Relaxed crystal structures

AgMnO3 (R-3), relaxed in r2SCAN+U:
{"group": "R-3", "cell": {"a": 5.035, "c": 15.302}, "sites": [["Ag", "6c", 0, 0, 0.3604], ["Mn", "6c", 0, 0, 0.1615], ["O", "18f", 0.3243, 0.043, 0.2357]]}

Ag2Mn3O8 (C2/m), relaxed in r2SCAN+U:
{"group": "C2/m", "cell": {"a": 10.878, "b": 5.775, "c": 4.945, "beta": 109.55}, "sites": [["Ag", "4i", 0.2808, 0, 0.8229], ["Mn", "2a", 0, 0, 0], ["Mn", "4h", 0, 0.258, 0.5], ["O", "4i", 0.0959, 0, 0.4028], ["O", "4i", 0.3973, 0, 0.5468], ["O", "8j", 0.103, 0.2218, 0.89]]}

Mn2TiO4(OH)2 (C2/m), relaxed in r2SCAN+U:
{"group": "C2/m", "cell": {"a": 15.326, "b": 2.906, "c": 4.619, "beta": 89.72}, "sites": [["Ti", "2a", 0, 0, 0], ["Mn", "4i", 0.6479, 0, 0.4739], ["O", "4i", 0.1148, 0, 0.2302], ["O", "4i", 0.5465, 0, 0.7733], ["O", "4i", 0.204, 0, 0.7007], ["H", "4i", 0.1814, 0, 0.901]]}

Mn2SnO6 (C2/m), relaxed in r2SCAN+U:
{"group": "C2/m", "cell": {"a": 13.908, "b": 2.991, "c": 4.715, "beta": 93.12}, "sites": [["Sn", "2a", 0, 0, 0], ["Mn", "4i", 0.6624, 0, 0.5301], ["O", "4i", 0.1012, 0, 0.3424], ["O", "4i", 0.5721, 0, 0.8184], ["O", "4i", 0.2321, 0, 0.7048]]}

Mn2RhO6 (C2/m), relaxed in LDA:
{"group": "C2/m", "cell": {"a": 13.599, "b": 2.89, "c": 4.421, "beta": 91.4}, "sites": [["Rh", "2a", 0, 0, 0], ["Mn", "4i", 0.6594, 0, 0.5147], ["O", "4i", 0.1053, 0, 0.3056], ["O", "4i", 0.5624, 0, 0.7898], ["O", "4i", 0.2242, 0, 0.7057]]}

Mn2PtO6 (C2/m), relaxed in LDA:
{"group": "C2/m", "cell": {"a": 13.29, "b": 2.917, "c": 4.576, "beta": 95.38}, "sites": [["Pt", "2a", 0, 0, 0], ["Mn", "4i", 0.6601, 0, 0.5413], ["O", "4i", 0.0925, 0, 0.3592], ["O", "4i", 0.5807, 0, 0.8538], ["O", "4i", 0.2352, 0, 0.7065]]}

Mn2RhO6 (C2/m), relaxed in r2SCAN+U:
{"group": "C2/m", "cell": {"a": 13.939, "b": 2.939, "c": 4.456, "beta": 91.27}, "sites": [["Rh", "2a", 0, 0, 0], ["Mn", "4i", 0.6606, 0, 0.5103], ["O", "4i", 0.1081, 0, 0.2925], ["O", "4i", 0.5594, 0, 0.7842], ["O", "4i", 0.2236, 0, 0.7103]]}
